Relaxed structures from a DFT study of Cl on O's site next to N on O's site in Ga2O3 (C2/m)

They can include metastable forms and reference structures, such as a clean host or a free molecule. Learned potentials proposed many of the starting structures, and made any amorphous part.

A periodic cell (ClGa68NO100), relaxed in DD-r2SCAN (26.5% exact exchange):
170
Lattice="-3.3153 -4.5262 -11.2031 -1.3831 -12.0698 5.6015 -10.7797 6.0349 -5.6015" pbc="T T T"
Ga -13.392 1.512 -15.156
O -12.933 -4.535 -13.393
O -12.959 -1.506 -13.396
O -12.953 1.502 -13.391
Ga -10.088 -3.031 -12.839
Ga -10.101 -0.013 -12.844
O -9.098 -4.548 -12.559
O -9.112 -1.519 -12.552
Ga -13.292 -3.015 -12.254
Ga -13.298 -6.034 -12.237
Ga -13.308 -0.003 -12.238
O -11.402 -6.034 -11.565
O -5.318 -4.523 -11.583
O -11.436 -3.011 -11.569
O -11.429 -0.009 -11.556
O -7.341 -6.03 -10.968
O -13.464 -7.538 -10.848
O -13.466 -4.539 -10.85
O -7.379 -3.037 -10.828
O -13.474 -1.505 -10.847
Ga -11.579 -10.568 -10.165
Ga -11.638 -7.568 -10.161
Ga -5.462 -6.034 -10.182
Ga -11.637 -4.508 -10.163
Ga -5.487 -3.015 -10.178
Ga -11.595 -1.503 -10.167
Ga -11.604 1.504 -10.164
Ga -8.888 -6.038 -10.045
O -9.744 -7.592 -9.882
O -3.579 -6.035 -9.865
O -9.743 -4.482 -9.891
O -9.696 -1.524 -9.821
O -9.714 1.493 -9.826
Ga -8.685 -9.048 -9.503
Ga -8.691 -3.023 -9.511
Ga -8.719 -0.009 -9.55
O -11.928 -12.073 -9.005
O -11.957 -9.072 -9.012
O -5.756 -7.554 -9.033
O -11.926 -6.036 -9.023
O -5.758 -4.514 -9.036
O -11.962 -3.003 -9.016
O -5.845 -1.515 -9.012
O -11.944 -0.002 -9.01
O -11.936 3.015 -9.018
Cl -7.904 -6.037 -8.05
O -8.255 -12.085 -7.78
O -8.25 0.012 -7.792
O -8.294 -9.052 -7.727
O -8.296 -3.021 -7.737
Ga -11.486 -9.073 -7.257
Ga -11.472 -6.036 -7.256
Ga -11.493 -2.999 -7.259
Ga -5.386 -1.501 -7.252
Ga -11.462 3.02 -7.263
Ga -5.401 -13.582 -7.248
Ga -5.402 -10.57 -7.243
Ga -5.382 -7.567 -7.241
Ga -5.376 -4.502 -7.248
Ga -11.486 0.009 -7.249
O -4.411 -12.076 -6.966
O -4.393 -9.077 -6.969
O -10.502 -7.56 -7.004
O -4.423 -6.035 -6.962
O -10.505 -4.51 -7.01
O -4.383 -2.996 -6.971
O -10.502 -1.496 -6.956
O -10.488 1.509 -6.971
O -10.479 4.522 -6.973
O -10.501 -10.577 -6.95
Ga -8.604 -13.588 -6.62
Ga -8.601 -10.594 -6.623
Ga -2.499 -3.015 -6.65
Ga -8.598 -1.478 -6.636
Ga -8.595 1.514 -6.627
Ga -8.673 -7.641 -6.4
Ga -8.677 -4.433 -6.41
O -6.724 -13.589 -5.955
O -12.804 -9.065 -5.96
O -12.79 -6.031 -5.959
O -6.714 -1.483 -5.967
O -6.711 1.512 -5.954
O -6.723 -10.59 -5.947
O -6.684 -7.649 -5.941
O -6.682 -4.424 -5.949
N -8.735 -6.033 -5.294
O -2.658 -1.501 -5.266
O -8.768 -12.088 -5.232
O -8.779 -9.129 -5.172
O -2.691 -4.532 -5.245
O -8.78 -2.944 -5.185
O -8.758 0.013 -5.248
O -8.751 3.013 -5.236
Ga -6.887 -12.076 -4.554
Ga -12.961 -7.542 -4.564
Ga -6.849 -3.004 -4.567
Ga -6.872 0.017 -4.583
Ga -6.887 3.018 -4.552
Ga -6.853 -9.069 -4.538
Ga -6.946 -6.033 -4.533
O -4.973 -15.083 -4.251
O -11.059 1.498 -4.251
O -4.989 -12.074 -4.234
O -4.969 -9.066 -4.219
O -11.085 -7.554 -4.227
O -5.026 -6.037 -4.238
O -11.085 -4.519 -4.225
O -4.968 -2.997 -4.23
O -11.091 -1.495 -4.222
O -4.98 0.012 -4.241
Ga -10.054 -6.037 -3.984
Ga -4.03 -4.536 -3.966
Ga -3.982 -1.492 -3.989
Ga -10.078 -0.003 -3.951
Ga -10.086 3.011 -3.955
Ga -4.005 -13.578 -3.949
Ga -4 -10.572 -3.941
Ga -10.13 -9.068 -3.907
Ga -4.02 -7.535 -3.95
Ga -10.126 -3.007 -3.914
O -7.209 -10.575 -3.397
O -7.206 -7.573 -3.38
O -7.194 -4.483 -3.382
O -7.229 -1.49 -3.445
O -7.218 1.504 -3.402
O -3.525 -13.575 -2.198
O -3.533 -10.562 -2.185
O -9.632 -9.055 -2.167
O -3.565 -7.533 -2.184
O -9.652 -6.039 -2.193
O -3.567 -4.537 -2.2
O -9.627 -3.012 -2.174
O -3.507 -1.502 -2.243
O -3.554 1.522 -2.196
Ga -6.807 -1.502 -1.703
Ga -6.762 -10.561 -1.638
Ga -6.762 -7.543 -1.627
Ga -6.761 -4.505 -1.622
O -5.773 -12.069 -1.362
O -11.867 -4.52 -1.368
O -5.779 -9.056 -1.342
O -5.793 -6.024 -1.335
O -5.781 -2.978 -1.341
Ga -9.974 -4.54 -1.05
Ga -3.854 -3.014 -1.1
Ga -3.852 0.002 -1.096
Ga -3.877 -12.07 -1.042
Ga -3.888 -9.049 -1.038
Ga -9.969 -7.537 -1.034
Ga -3.905 -6.03 -1.022
O -2.026 -9.038 -0.354
O -2.032 -6.023 -0.354
O -8.113 -4.532 -0.358
O -2.011 -3.018 -0.378
O -8.096 -7.542 -0.344
O -4.053 -10.557 0.357
O -4.066 -7.536 0.368
O -10.137 -6.038 0.356
O -4.065 -4.503 0.378
Ga -2.185 -10.559 1.041
Ga -2.202 -7.538 1.05
Ga -2.179 -4.532 1.031
O -6.375 -9.044 1.371
O -6.37 -6.023 1.392
Ga -5.382 -10.546 1.639
Ga -5.391 -7.537 1.661
O -2.538 -12.068 2.185
O -2.541 -9.05 2.195
O -2.55 -6.029 2.199
Ga -2.053 -12.071 3.936

A periodic cell (ClGa68NO100, charge +2), relaxed in r2SCAN:
170
Lattice="-3.3555 -4.5596 -11.2827 -1.3864 -12.1589 5.6413 -10.8701 6.0794 -5.6413" pbc="T T T"
Ga -13.499 1.523 -15.259
O -13.072 -4.56 -13.484
O -13.087 -1.513 -13.489
O -13.066 1.52 -13.482
Ga -10.3 -2.939 -12.915
Ga -10.197 0.021 -12.934
O -9.207 -1.511 -12.634
Ga -13.474 -6.084 -12.337
Ga -13.474 -3.023 -12.345
Ga -13.429 0.005 -12.326
O -9.42 -4.517 -12.091
O -11.61 -6.135 -11.663
O -5.305 -4.567 -11.658
O -11.628 -2.971 -11.662
O -11.535 0.007 -11.637
O -7.359 -6.091 -11.042
O -13.604 -7.602 -10.918
O -13.616 -4.563 -10.925
O -7.385 -3.054 -10.935
N -9.744 -4.537 -10.578
Ga -11.769 -4.547 -10.294
Ga -11.68 -10.652 -10.231
Ga -11.758 -7.641 -10.231
Ga -8.941 -6.19 -10.155
Ga -5.486 -6.092 -10.236
Ga -5.513 -3.024 -10.226
Ga -11.712 -1.501 -10.235
Ga -11.703 1.521 -10.234
O -9.838 -7.712 -9.932
O -3.606 -6.079 -9.929
O -9.782 -1.528 -9.921
O -9.797 1.51 -9.898
Ga -8.774 -3.05 -9.686
Ga -8.753 -9.17 -9.588
Ga -8.799 -0.006 -9.621
O -12.042 -12.167 -9.066
O -12.069 -9.141 -9.065
O -5.856 -7.606 -9.094
O -11.94 -6.062 -9.103
O -5.839 -4.554 -9.1
O -11.984 -3.059 -9.097
O -5.911 -1.521 -9.072
O -12.056 0.002 -9.072
O -12.043 3.047 -9.078
Cl -8.07 -6.054 -8.104
O -8.392 -3.042 -7.88
O -8.304 0.017 -7.855
O -8.311 -12.197 -7.846
O -8.327 -9.15 -7.802
Ga -5.487 -10.644 -7.309
Ga -11.577 -9.125 -7.301
Ga -5.457 -7.602 -7.298
Ga -11.567 -6.079 -7.307
Ga -5.432 -4.537 -7.306
Ga -11.581 -3.028 -7.311
Ga -5.44 -1.507 -7.303
Ga -11.582 0.007 -7.301
Ga -11.539 3.034 -7.315
O -10.551 -4.555 -7.088
O -4.484 -12.158 -7.025
O -10.575 -10.636 -7.002
O -4.491 -9.129 -7.007
O -10.561 -7.601 -7.032
O -4.479 -6.075 -7.001
O -4.446 -3.022 -7.004
O -10.588 -1.513 -7.011
O -10.565 1.511 -7.022
O -10.534 4.543 -7.035
Ga -8.672 -13.694 -6.676
Ga -8.67 -10.701 -6.68
Ga -2.53 -3.033 -6.699
Ga -8.68 -1.475 -6.72
Ga -8.667 1.526 -6.675
Ga -8.734 -7.758 -6.512
Ga -8.737 -4.399 -6.521
O -6.777 -13.693 -6.005
O -6.799 -10.648 -5.982
O -12.905 -9.113 -5.999
O -6.814 -7.605 -5.99
O -12.893 -6.075 -6.011
O -6.804 -4.522 -6.001
O -6.793 -1.527 -6.008
O -6.772 1.516 -5.981
O -8.841 -12.18 -5.279
O -2.74 -7.579 -5.275
O -8.851 -6.064 -5.319
O -2.711 -4.549 -5.287
O -2.695 -1.509 -5.298
O -8.832 0.003 -5.282
O -8.812 3.022 -5.265
O -8.852 -9.165 -5.213
O -8.849 -2.978 -5.237
Ga -6.954 -12.161 -4.584
Ga -6.942 -9.132 -4.551
Ga -13.07 -7.601 -4.602
Ga -6.947 -6.068 -4.578
Ga -6.919 -3.02 -4.589
Ga -6.946 0.017 -4.632
Ga -6.938 3.042 -4.584
O -5.011 -15.199 -4.271
O -5.052 -12.158 -4.261
O -5.049 -9.109 -4.256
O -11.153 -7.605 -4.284
O -5.055 -6.068 -4.265
O -11.151 -4.561 -4.313
O -5.033 -3.033 -4.259
O -11.188 -1.507 -4.262
O -11.16 1.514 -4.276
O -5.06 -0.002 -4.235
Ga -4.057 -13.671 -3.97
Ga -4.075 -10.634 -3.97
Ga -4.06 -7.586 -3.97
Ga -10.178 -6.081 -3.97
Ga -4.044 -4.56 -3.996
Ga -4.04 -1.511 -4.026
Ga -10.175 0 -3.979
Ga -10.164 3.03 -3.982
Ga -10.208 -9.138 -3.924
Ga -10.219 -3.025 -3.95
O -7.299 -10.647 -3.417
O -7.313 -7.584 -3.431
O -7.291 -4.53 -3.426
O -7.27 -1.475 -3.434
O -7.263 1.491 -3.401
O -3.556 -13.666 -2.21
O -3.565 -10.635 -2.211
O -9.679 -9.123 -2.182
O -3.572 -7.592 -2.205
O -9.691 -6.081 -2.213
O -3.591 -4.557 -2.218
O -9.704 -3.034 -2.204
O -3.632 -1.479 -2.243
O -3.669 1.487 -2.204
Ga -6.825 -10.633 -1.65
Ga -6.826 -7.586 -1.659
Ga -6.971 -1.56 -1.674
Ga -6.819 -4.541 -1.644
O -5.836 -12.153 -1.351
O -5.836 -9.11 -1.378
O -5.835 -6.063 -1.369
O -11.938 -4.548 -1.399
O -5.853 -2.976 -1.323
Ga -3.919 -12.153 -1.056
Ga -3.927 -9.114 -1.054
Ga -10.044 -4.566 -1.051
Ga -3.872 -3.039 -1.109
Ga -10.027 -7.599 -1.034
Ga -3.929 -6.077 -1.042
Ga -3.746 0.003 -1.045
O -2.036 -9.123 -0.366
O -2.048 -6.072 -0.359
O -8.176 -4.568 -0.362
O -2.011 -3.042 -0.385
O -8.153 -7.6 -0.347
O -4.092 -10.646 0.354
O -4.096 -7.605 0.355
O -10.208 -6.085 0.351
O -4.093 -4.536 0.361
Ga -2.205 -10.64 1.035
Ga -2.222 -7.598 1.05
Ga -2.195 -4.567 1.035
O -6.425 -9.13 1.376
O -6.418 -6.102 1.395
Ga -5.437 -10.648 1.637
Ga -5.425 -7.621 1.663
O -2.54 -12.16 2.199
O -2.563 -9.132 2.198
O -2.591 -6.076 2.201
Ga -2.008 -12.168 3.953
Ga -2.099 -9.129 3.972

A periodic cell (ClGa68NO100, charge +1, net moment 1 μB), relaxed in r2SCAN:
170
Lattice="-3.3555 -4.5596 -11.2827 -1.3864 -12.1589 5.6413 -10.8701 6.0794 -5.6413" pbc="T T T"
Ga -13.517 1.522 -15.263
O -13.05 -4.566 -13.484
O -13.074 -1.518 -13.489
O -13.073 1.513 -13.487
Ga -10.186 -3.061 -12.933
Ga -10.19 -0.029 -12.942
O -9.189 -4.589 -12.642
O -9.192 -1.545 -12.648
Ga -13.422 -6.076 -12.321
Ga -13.416 -3.036 -12.34
Ga -13.422 -0.002 -12.328
O -5.378 -4.568 -11.661
O -11.506 -6.083 -11.63
O -11.538 -3.037 -11.645
O -11.527 -0.01 -11.64
O -7.423 -6.084 -11.036
O -13.589 -7.595 -10.922
O -13.593 -4.566 -10.928
O -7.447 -3.067 -10.917
O -13.584 -1.519 -10.928
Ga -5.517 -6.082 -10.254
Ga -11.681 -10.651 -10.232
Ga -11.752 -7.624 -10.223
Ga -11.745 -4.533 -10.235
Ga -5.545 -3.041 -10.248
Ga -11.691 -1.512 -10.24
Ga -11.697 1.516 -10.241
Ga -8.986 -6.087 -10.122
O -9.84 -7.65 -9.865
O -3.621 -6.081 -9.938
O -9.832 -4.515 -9.936
O -9.778 -1.529 -9.894
O -9.788 1.509 -9.909
Ga -8.756 -9.137 -9.59
Ga -8.768 -3.037 -9.597
Ga -8.791 -0.005 -9.622
O -12.045 -12.167 -9.073
O -12.07 -9.146 -9.07
O -5.847 -7.607 -9.094
O -12.046 -6.068 -9.084
O -5.84 -4.554 -9.096
O -12.065 -3.022 -9.074
O -5.914 -1.53 -9.077
O -12.05 0.004 -9.078
O -12.013 3.049 -9.089
Cl -8.007 -6.064 -8.063
O -8.305 0.028 -7.854
O -8.303 -12.199 -7.847
O -8.301 -9.169 -7.812
O -8.335 -3.012 -7.811
Ga -5.45 -13.684 -7.303
Ga -5.455 -10.649 -7.301
Ga -11.581 -9.16 -7.3
Ga -5.435 -7.615 -7.3
Ga -11.575 -6.055 -7.311
Ga -5.435 -4.544 -7.301
Ga -11.582 -3.009 -7.307
Ga -5.445 -1.513 -7.306
Ga -11.581 0.015 -7.306
Ga -11.557 3.047 -7.314
O -10.556 4.562 -7.053
O -4.455 -12.165 -7.018
O -10.575 -10.677 -7.01
O -4.455 -9.134 -7.008
N -10.547 -7.604 -6.993
O -4.472 -6.08 -7.001
O -10.568 -4.529 -7.035
O -4.449 -3.028 -7.005
O -10.581 -1.498 -7.009
O -10.574 1.526 -7.023
Ga -8.672 -13.707 -6.679
Ga -8.664 -10.71 -6.684
Ga -2.537 -3.04 -6.699
Ga -8.668 -1.461 -6.692
Ga -8.669 1.535 -6.68
Ga -8.687 -7.77 -6.508
Ga -8.735 -4.405 -6.513
O -6.781 -13.696 -5.997
O -6.779 -10.66 -5.984
O -12.919 -9.139 -6.002
O -6.785 -7.629 -5.976
O -12.907 -6.061 -6.006
O -6.783 -4.521 -5.979
O -6.78 -1.509 -6.001
O -6.776 1.526 -5.992
O -8.835 -12.182 -5.278
O -8.818 -6.046 -5.285
O -2.712 -4.561 -5.286
O -2.694 -1.515 -5.303
O -8.834 0.013 -5.288
O -8.828 3.039 -5.281
O -8.821 -9.19 -5.208
O -8.848 -2.986 -5.224
Ga -6.945 -12.17 -4.585
Ga -13.075 -7.599 -4.614
Ga -6.932 -6.069 -4.564
Ga -6.919 -3.023 -4.584
Ga -6.94 0.017 -4.607
Ga -6.946 3.036 -4.582
Ga -6.917 -9.145 -4.546
O -11.121 -7.602 -4.389
O -5.023 -15.199 -4.28
O -5.039 -12.162 -4.263
O -5.024 -9.118 -4.254
O -5.035 -6.083 -4.262
O -11.15 -4.554 -4.284
O -5.027 -3.035 -4.252
O -11.175 -1.506 -4.257
O -5.036 0.004 -4.266
O -11.153 1.513 -4.274
Ga -4.052 -13.679 -3.973
Ga -4.049 -10.645 -3.971
Ga -4.03 -7.598 -3.97
Ga -10.168 -6.072 -3.974
Ga -4.042 -4.563 -3.987
Ga -4.032 -1.512 -4.016
Ga -10.163 0.001 -3.975
Ga -10.167 3.034 -3.981
Ga -10.197 -9.139 -3.944
Ga -10.205 -3.021 -3.934
O -7.311 -1.507 -3.46
O -7.283 -10.656 -3.415
O -7.298 -7.596 -3.427
O -7.282 -4.541 -3.418
O -7.297 1.513 -3.425
O -3.536 -1.523 -2.259
O -3.565 -13.678 -2.21
O -3.569 -10.636 -2.205
O -9.7 -9.107 -2.195
O -3.574 -7.593 -2.197
O -9.699 -6.083 -2.212
O -3.575 -4.568 -2.213
O -9.691 -3.035 -2.185
O -3.565 1.515 -2.219
Ga -6.826 -7.592 -1.652
Ga -6.868 -1.518 -1.708
Ga -6.82 -10.639 -1.644
Ga -6.825 -4.545 -1.639
O -5.83 -12.161 -1.367
O -5.834 -9.113 -1.373
O -5.837 -6.068 -1.364
O -11.955 -4.557 -1.389
O -5.84 -3.01 -1.331
Ga -3.921 -12.156 -1.056
Ga -3.887 -3.041 -1.105
Ga -3.888 -0.008 -1.107
Ga -3.925 -9.116 -1.046
Ga -10.046 -7.593 -1.031
Ga -3.931 -6.079 -1.036
Ga -10.054 -4.567 -1.045
O -2.036 -9.111 -0.357
O -2.043 -6.069 -0.356
O -8.175 -4.563 -0.352
O -2.024 -3.036 -0.375
O -8.16 -7.595 -0.35
O -4.091 -10.635 0.355
O -4.095 -7.596 0.363
O -10.217 -6.081 0.351
O -4.094 -4.538 0.366
Ga -2.202 -10.635 1.038
Ga -2.192 -4.567 1.04
Ga -2.213 -7.595 1.054
O -6.426 -9.12 1.376
O -6.416 -6.08 1.394
Ga -5.428 -10.635 1.65
Ga -5.429 -7.607 1.666
O -2.522 -12.163 2.19
O -2.548 -9.124 2.203
O -2.568 -6.077 2.208
Ga -2.069 -12.159 3.966

A periodic cell (ClGa68NO100), relaxed in r2SCAN:
170
Lattice="-3.3555 -4.5596 -11.2827 -1.3864 -12.1589 5.6413 -10.8701 6.0794 -5.6413" pbc="T T T"
Ga -13.514 1.524 -15.261
O -13.042 -4.569 -13.488
O -13.067 -1.518 -13.49
O -13.061 1.514 -13.486
Ga -10.183 -3.053 -12.934
Ga -10.196 -0.013 -12.938
O -9.184 -4.58 -12.651
O -9.199 -1.53 -12.643
Ga -13.417 -6.08 -12.327
Ga -13.41 -3.038 -12.342
Ga -13.427 -0.003 -12.326
O -5.373 -4.558 -11.662
O -11.506 -6.078 -11.644
O -11.539 -3.034 -11.649
O -11.531 -0.009 -11.636
O -7.413 -6.075 -11.047
O -13.584 -7.594 -10.929
O -13.586 -4.572 -10.93
O -7.45 -3.06 -10.908
O -13.592 -1.516 -10.927
Ga -5.514 -6.078 -10.253
Ga -11.681 -10.646 -10.236
Ga -11.742 -7.623 -10.233
Ga -11.741 -4.541 -10.235
Ga -5.541 -3.037 -10.249
Ga -11.697 -1.515 -10.239
Ga -11.706 1.515 -10.235
Ga -8.97 -6.083 -10.114
O -9.832 -4.515 -9.956
O -9.833 -7.648 -9.946
O -3.617 -6.079 -9.932
O -9.783 -1.536 -9.889
O -9.801 1.503 -9.894
Ga -8.764 -9.115 -9.569
Ga -8.77 -3.045 -9.577
Ga -8.798 -0.009 -9.615
O -12.041 -12.162 -9.07
O -12.07 -9.139 -9.077
O -5.819 -7.61 -9.098
O -12.041 -6.081 -9.088
O -5.82 -4.547 -9.1
O -12.075 -3.025 -9.081
O -5.912 -1.526 -9.075
O -12.057 -0.002 -9.074
O -12.048 3.037 -9.083
Cl -7.976 -6.081 -8.108
O -8.32 -12.174 -7.834
O -8.36 -9.117 -7.781
O -8.361 -3.045 -7.792
O -8.315 0.012 -7.847
Ga -5.452 -13.682 -7.302
Ga -5.453 -10.648 -7.297
Ga -11.585 -9.139 -7.311
Ga -5.432 -7.623 -7.294
Ga -11.573 -6.081 -7.31
Ga -5.426 -4.535 -7.3
Ga -11.591 -3.022 -7.313
Ga -5.437 -1.511 -7.306
Ga -11.584 0.008 -7.303
Ga -11.56 3.042 -7.318
O -10.593 -7.615 -7.057
O -10.596 -4.544 -7.063
O -4.454 -12.165 -7.017
O -10.591 -10.654 -7.001
O -4.436 -9.144 -7.021
O -4.466 -6.08 -7.014
O -4.425 -3.018 -7.023
O -10.592 -1.508 -7.008
O -10.578 1.52 -7.023
O -10.568 4.555 -7.024
Ga -8.68 -13.688 -6.668
Ga -8.676 -10.671 -6.672
Ga -2.526 -3.037 -6.698
Ga -8.673 -1.49 -6.685
Ga -8.67 1.525 -6.675
Ga -8.754 -4.468 -6.458
Ga -8.75 -7.694 -6.449
O -6.783 -13.688 -5.994
O -6.782 -10.666 -5.986
O -12.91 -9.132 -6
O -6.743 -7.7 -5.98
O -12.897 -6.075 -5.999
O -6.74 -4.461 -5.989
O -6.773 -1.496 -6.006
O -6.77 1.524 -5.994
O -8.843 -12.177 -5.272
N -8.81 -6.077 -5.333
O -2.719 -4.565 -5.285
O -2.686 -1.513 -5.306
O -8.833 0.012 -5.287
O -8.826 3.035 -5.276
O -8.854 -9.195 -5.211
O -8.855 -2.966 -5.224
Ga -6.946 -12.165 -4.585
Ga -6.912 -9.135 -4.569
Ga -13.067 -7.598 -4.595
Ga -7.005 -6.078 -4.569
Ga -6.908 -3.026 -4.597
Ga -6.931 0.017 -4.613
Ga -6.945 3.041 -4.584
O -5.016 -15.194 -4.279
O -5.033 -12.163 -4.261
O -11.175 -7.609 -4.256
O -5.069 -6.082 -4.265
O -11.176 -4.553 -4.254
O -5.012 -3.02 -4.257
O -11.182 -1.506 -4.25
O -5.024 0.012 -4.268
O -11.149 1.509 -4.279
O -5.012 -9.132 -4.247
Ga -4.04 -13.678 -3.975
Ga -4.036 -10.65 -3.966
Ga -4.056 -7.59 -3.975
Ga -10.134 -6.082 -4.011
Ga -4.066 -4.569 -3.992
Ga -4.018 -1.504 -4.014
Ga -10.161 -0.004 -3.977
Ga -10.168 3.032 -3.981
Ga -10.214 -9.135 -3.933
Ga -10.211 -3.03 -3.941
O -7.297 -1.501 -3.468
O -7.278 -10.652 -3.422
O -7.277 -7.629 -3.406
O -7.265 -4.517 -3.408
O -7.288 1.516 -3.428
O -3.527 -1.513 -2.259
O -3.546 -13.675 -2.213
O -3.554 -10.639 -2.2
O -9.7 -9.123 -2.183
O -3.586 -7.589 -2.199
O -9.721 -6.084 -2.208
O -3.587 -4.571 -2.215
O -9.695 -3.034 -2.19
O -3.574 1.533 -2.21
Ga -6.816 -10.639 -1.651
Ga -6.86 -1.513 -1.714
Ga -6.817 -7.599 -1.643
Ga -6.816 -4.538 -1.638
O -5.82 -12.158 -1.373
O -5.826 -9.122 -1.353
O -11.961 -4.554 -1.379
O -5.827 -3.001 -1.353
O -5.84 -6.068 -1.347
Ga -3.909 -12.159 -1.051
Ga -10.053 -4.573 -1.059
Ga -3.885 -3.036 -1.109
Ga -3.883 0.002 -1.105
Ga -3.92 -9.115 -1.046
Ga -10.048 -7.593 -1.043
Ga -3.937 -6.075 -1.03
O -2.041 -9.105 -0.354
O -2.047 -6.068 -0.354
O -8.175 -4.566 -0.359
O -2.026 -3.04 -0.378
O -8.158 -7.598 -0.345
O -4.084 -10.635 0.357
O -4.098 -7.591 0.369
O -10.215 -6.083 0.356
O -4.095 -4.535 0.378
Ga -2.2 -10.636 1.049
Ga -2.193 -4.565 1.04
Ga -2.218 -7.593 1.058
O -6.422 -9.111 1.384
O -6.417 -6.067 1.404
Ga -5.421 -10.625 1.653
Ga -5.431 -7.593 1.676
O -2.563 -12.157 2.2
O -2.567 -9.116 2.21
O -2.576 -6.073 2.215
Ga -2.063 -12.16 3.961
